Relaxed structures: Fddd RuAl2(001) on P63/mmc WS2(0001)

4 cells of RuAl2(001) on 9 of WS2(0001), with [1-10] along [11-20]; the film is strained by +3.4% and +1.1% in the plane and −0.7% along its normal. The learned potential PET-MAD placed the film on the substrate, for up to three pairs of terminations. DFT then relaxed up to 6 Å on each side of the interface, with the rest of the substrate held and the rest of the film rigid, and the same atoms of each slab alone.

The interface (88 Al, 44 Ru, 72 S and 36 W atoms), relaxed in r2SCAN+rVV10:
240
Lattice="9.5022 0 0 -4.7511 8.2292 0 0 0 60.48" pbc="T T F"
S 1.585 0.913 7.252
S 4.752 0.913 7.252
S 7.92 0.913 7.252
S 0.001 3.656 7.252
S 3.169 3.656 7.252
S 6.336 3.656 7.252
S -1.583 6.399 7.252
S 1.585 6.399 7.252
S 4.752 6.399 7.252
W -0.001 1.827 8.813
W 3.167 1.827 8.813
W 6.334 1.827 8.813
W -1.584 4.57 8.813
W 1.583 4.57 8.813
W 4.751 4.57 8.813
W -3.168 7.314 8.813
W 0 7.314 8.813
W 3.167 7.314 8.813
S 1.584 0.914 10.376
S 4.751 0.914 10.376
S 7.919 0.914 10.376
S 0 3.657 10.376
S 3.168 3.657 10.376
S 6.335 3.657 10.376
S -1.584 6.4 10.376
S 1.584 6.4 10.376
S 4.751 6.4 10.376
S 0 1.829 13.428
S 3.167 1.829 13.428
S 6.335 1.829 13.428
S -1.584 4.572 13.428
S 1.584 4.572 13.428
S 4.751 4.572 13.428
S -3.167 7.315 13.428
S 0 7.315 13.428
S 3.167 7.315 13.428
W 1.584 0.914 14.99
W 4.751 0.914 14.99
W 7.918 0.914 14.99
W 0 3.657 14.99
W 3.167 3.657 14.99
W 6.335 3.657 14.99
W -1.584 6.401 14.99
W 1.584 6.401 14.99
W 4.751 6.401 14.99
S 0 1.829 16.552
S 3.167 1.829 16.552
S 6.335 1.829 16.552
S -1.584 4.572 16.552
S 1.584 4.572 16.552
S 4.751 4.572 16.552
S -3.167 7.315 16.552
S 0 7.315 16.552
S 3.167 7.315 16.552
S 1.584 0.914 19.638
S 4.751 0.914 19.638
S 7.918 0.914 19.638
S 0 3.657 19.638
S 3.167 3.657 19.638
S 6.335 3.657 19.638
S -1.584 6.401 19.638
S 1.584 6.401 19.638
S 4.751 6.401 19.638
W 0 1.829 21.2
W 3.167 1.829 21.2
W 6.335 1.829 21.2
W -1.584 4.572 21.2
W 1.584 4.572 21.2
W 4.751 4.572 21.2
W -3.167 7.315 21.2
W 0 7.315 21.2
W 3.167 7.315 21.2
S 1.584 0.914 22.762
S 4.751 0.914 22.762
S 7.918 0.914 22.762
S 0 3.657 22.762
S 3.167 3.657 22.762
S 6.335 3.657 22.762
S -1.584 6.401 22.762
S 1.584 6.401 22.762
S 4.751 6.401 22.762
S 0.015 1.834 25.81
S 3.166 1.826 25.804
S 6.336 1.823 25.79
S -1.572 4.575 25.801
S 4.749 4.573 25.787
S -3.153 7.323 25.804
S 1.58 4.636 25.899
S 0.05 7.282 25.901
S 3.113 7.285 25.88
W 1.594 0.915 27.38
W 4.752 0.913 27.375
W 7.923 0.91 27.364
W -0.001 3.665 27.389
W 3.168 3.659 27.368
W 6.339 3.659 27.353
W -1.581 6.393 27.388
W 4.752 6.408 27.357
W 1.588 6.407 27.564
S -0.036 1.845 28.912
S 6.344 1.817 28.9
S 3.209 1.856 28.924
S -1.598 4.562 28.934
S 4.743 4.589 28.896
S -3.174 7.269 28.913
S 1.598 4.447 29.1
S -0.111 7.388 29.104
S 3.296 7.384 29.097
Al 1.725 0.986 31.425
Al 6.423 1.042 31.439
Al -0.704 2.263 31.419
Al 3.99 2.303 31.4
Ru 1.649 3.814 31.441
Al 4.118 5.02 31.432
Al -3.152 6.499 31.421
Ru 3.899 7.735 31.427
Ru -0.635 7.753 31.441
Al -0.72 5.05 31.527
Ru 6.465 3.715 31.589
Al 1.635 6.444 31.559
Al 0.431 0.286 33.591
Al 5.213 0.271 33.63
Ru 2.856 1.642 33.611
Ru 7.614 1.623 33.644
Al 0.502 3.005 33.617
Al 5.244 2.988 33.62
Al 2.814 4.427 33.627
Ru 5.209 5.778 33.634
Al -1.865 7.102 33.615
Al -1.949 4.398 33.682
Ru 0.475 5.758 33.676
Al 2.899 7.12 33.682
Al 2.816 0.293 35.8
Al 7.561 0.299 35.822
Ru 0.481 1.634 35.795
Ru 5.222 1.65 35.799
Al 2.886 2.991 35.8
Al 7.641 2.981 35.817
Al 0.439 4.395 35.813
Al 5.19 4.414 35.802
Ru 2.85 5.747 35.817
Ru -1.906 5.77 35.81
Al 0.508 7.111 35.817
Al 5.257 7.121 35.799
Al 4.074 0.934 37.978
Al 8.825 0.934 37.978
Al 1.627 2.351 37.977
Al 6.378 2.351 37.977
Ru -0.714 3.7 37.977
Ru 4.037 3.7 37.977
Al 1.699 5.048 37.978
Al 6.45 5.048 37.978
Al -0.749 6.465 37.977
Al 4.002 6.465 37.977
Ru -3.09 7.815 37.977
Ru 1.661 7.815 37.977
Al 1.7 0.933 40.154
Al 6.451 0.933 40.154
Al -0.748 2.349 40.155
Al 4.003 2.349 40.155
Ru 1.664 3.699 40.155
Ru 6.415 3.699 40.155
Al -0.676 5.048 40.154
Al 4.076 5.048 40.154
Al -3.124 6.464 40.155
Al 1.627 6.464 40.155
Ru -0.712 7.814 40.155
Ru 4.04 7.814 40.155
Al 0.439 0.293 42.332
Al 5.19 0.293 42.332
Ru 2.849 1.643 42.332
Ru 7.6 1.643 42.332
Al 0.511 2.991 42.333
Al 5.262 2.991 42.333
Al -1.937 4.408 42.332
Al 2.815 4.408 42.332
Ru 0.473 5.757 42.332
Ru 5.225 5.757 42.332
Al -1.865 7.106 42.333
Al 2.886 7.106 42.333
Al 2.815 0.292 44.51
Al 7.566 0.292 44.51
Ru 0.476 1.642 44.51
Ru 5.227 1.642 44.51
Al 2.888 2.99 44.509
Al 7.639 2.99 44.509
Al 0.44 4.407 44.51
Al 5.191 4.407 44.51
Ru -1.899 5.756 44.51
Ru 2.852 5.756 44.51
Al 0.512 7.105 44.509
Al 5.263 7.105 44.509
Al 4.074 0.934 46.688
Al 8.825 0.934 46.688
Al 1.627 2.351 46.687
Al 6.378 2.351 46.687
Ru -0.714 3.7 46.687
Ru 4.037 3.7 46.687
Al 1.699 5.048 46.688
Al 6.45 5.048 46.688
Al -0.749 6.465 46.687
Al 4.002 6.465 46.687
Ru -3.09 7.815 46.687
Ru 1.661 7.815 46.687
Ru 1.665 3.7 48.836
Ru 6.416 3.7 48.836
Ru -0.71 7.814 48.836
Ru 4.041 7.814 48.836
Al 1.701 0.93 48.86
Al 6.452 0.93 48.86
Al -0.745 2.351 48.859
Al 4.006 2.351 48.859
Al -0.674 5.045 48.86
Al 4.077 5.045 48.86
Al -3.121 6.465 48.859
Al 1.631 6.465 48.859
Al 0.439 0.283 51.047
Al 5.19 0.283 51.047
Ru 2.855 1.642 50.973
Ru 7.606 1.642 50.973
Al 0.513 3.004 51.048
Al 5.264 3.004 51.048
Al -1.937 4.397 51.047
Al 2.815 4.397 51.047
Ru 0.479 5.756 50.973
Ru 5.231 5.756 50.973
Al -1.862 7.118 51.048
Al 2.889 7.118 51.048
Ru 0.484 1.64 53.094
Ru 5.235 1.64 53.094
Ru -1.892 5.755 53.094
Ru 2.859 5.755 53.094
Al 2.856 0.316 53.278
Al 7.607 0.316 53.278
Al 2.859 2.971 53.275
Al 7.61 2.971 53.275
Al 0.48 4.431 53.278
Al 5.231 4.431 53.278
Al 0.483 7.086 53.275
Al 5.234 7.086 53.275

The strained slab of Fddd RuAl2(001) alone (88 Al and 44 Ru atoms), relaxed in r2SCAN+rVV10:
132
Lattice="9.5022 0 0 -4.7511 8.2292 0 0 0 35.84" pbc="T T F"
Al 1.665 0.982 6.991
Al 6.416 0.982 6.991
Al -0.743 2.301 6.991
Al 4.008 2.301 6.991
Al -0.71 5.097 6.991
Al 4.041 5.097 6.991
Al -3.118 6.415 6.991
Al 1.633 6.415 6.991
Ru 1.649 3.699 7.123
Ru 6.4 3.699 7.123
Ru -0.726 7.813 7.123
Ru 4.025 7.813 7.123
Al 0.434 0.297 9.211
Al 5.185 0.297 9.211
Ru 2.837 1.642 9.238
Ru 7.588 1.642 9.238
Al 0.489 2.987 9.211
Al 5.24 2.987 9.211
Al -1.942 4.411 9.211
Al 2.81 4.411 9.211
Ru 0.461 5.756 9.238
Ru 5.212 5.756 9.238
Al -1.887 7.102 9.211
Al 2.864 7.102 9.211
Al 2.799 0.292 11.394
Al 7.55 0.292 11.394
Ru 0.46 1.642 11.399
Ru 5.211 1.642 11.399
Al 2.872 2.991 11.393
Al 7.623 2.991 11.393
Al 0.424 4.407 11.394
Al 5.175 4.407 11.394
Ru -1.915 5.756 11.399
Ru 2.836 5.756 11.399
Al 0.497 7.106 11.393
Al 5.248 7.106 11.393
Al 4.06 0.933 13.567
Al 8.812 0.933 13.567
Al 1.613 2.349 13.565
Al 6.364 2.349 13.565
Ru -0.728 3.699 13.566
Ru 4.023 3.699 13.566
Al 1.685 5.047 13.567
Al 6.436 5.047 13.567
Al -0.762 6.464 13.565
Al 3.989 6.464 13.565
Ru -3.104 7.814 13.566
Ru 1.647 7.814 13.566
Al 1.686 0.932 15.742
Al 6.437 0.932 15.742
Al -0.762 2.348 15.744
Al 3.989 2.348 15.744
Ru 1.65 3.698 15.743
Ru 6.401 3.698 15.743
Al -0.689 5.046 15.742
Al 4.062 5.046 15.742
Al -3.137 6.463 15.744
Al 1.614 6.463 15.744
Ru -0.725 7.812 15.743
Ru 4.026 7.812 15.743
Al 0.425 0.292 17.92
Al 5.176 0.292 17.92
Ru 2.835 1.642 17.921
Ru 7.586 1.642 17.921
Al 0.497 2.99 17.921
Al 5.248 2.99 17.921
Al -1.95 4.407 17.92
Al 2.801 4.407 17.92
Ru 0.46 5.756 17.921
Ru 5.211 5.756 17.921
Al -1.878 7.105 17.921
Al 2.873 7.105 17.921
Al 2.801 0.291 20.099
Al 7.553 0.291 20.099
Ru 0.463 1.641 20.098
Ru 5.214 1.641 20.098
Al 2.874 2.989 20.097
Al 7.625 2.989 20.097
Al 0.426 4.405 20.099
Al 5.177 4.405 20.099
Ru -1.913 5.755 20.098
Ru 2.838 5.755 20.098
Al 0.499 7.104 20.097
Al 5.25 7.104 20.097
Al 4.06 0.933 22.276
Al 8.812 0.933 22.276
Al 1.613 2.349 22.275
Al 6.364 2.349 22.275
Ru -0.728 3.699 22.275
Ru 4.023 3.699 22.275
Al 1.685 5.047 22.276
Al 6.436 5.047 22.276
Al -0.762 6.464 22.275
Al 3.989 6.464 22.275
Ru -3.104 7.814 22.275
Ru 1.647 7.814 22.275
Al 1.687 0.929 24.448
Al 6.439 0.929 24.448
Al -0.759 2.349 24.448
Al 3.992 2.349 24.448
Ru 1.651 3.698 24.424
Ru 6.403 3.698 24.424
Al -0.688 5.044 24.448
Al 4.063 5.044 24.448
Al -3.134 6.464 24.448
Al 1.617 6.464 24.448
Ru -0.724 7.813 24.424
Ru 4.027 7.813 24.424
Al 0.425 0.282 26.635
Al 5.176 0.282 26.635
Ru 2.841 1.641 26.561
Ru 7.593 1.641 26.561
Al 0.499 3.002 26.636
Al 5.251 3.002 26.636
Al -1.95 4.396 26.635
Al 2.801 4.396 26.635
Ru 0.466 5.755 26.561
Ru 5.217 5.755 26.561
Al -1.876 7.117 26.636
Al 2.875 7.117 26.636
Ru 0.47 1.639 28.683
Ru 5.221 1.639 28.683
Ru -1.905 5.753 28.683
Ru 2.846 5.753 28.683
Al 2.842 0.315 28.866
Al 7.593 0.315 28.866
Al 2.845 2.97 28.864
Al 7.596 2.97 28.864
Al 0.466 4.429 28.866
Al 5.217 4.429 28.866
Al 0.47 7.085 28.864
Al 5.221 7.085 28.864
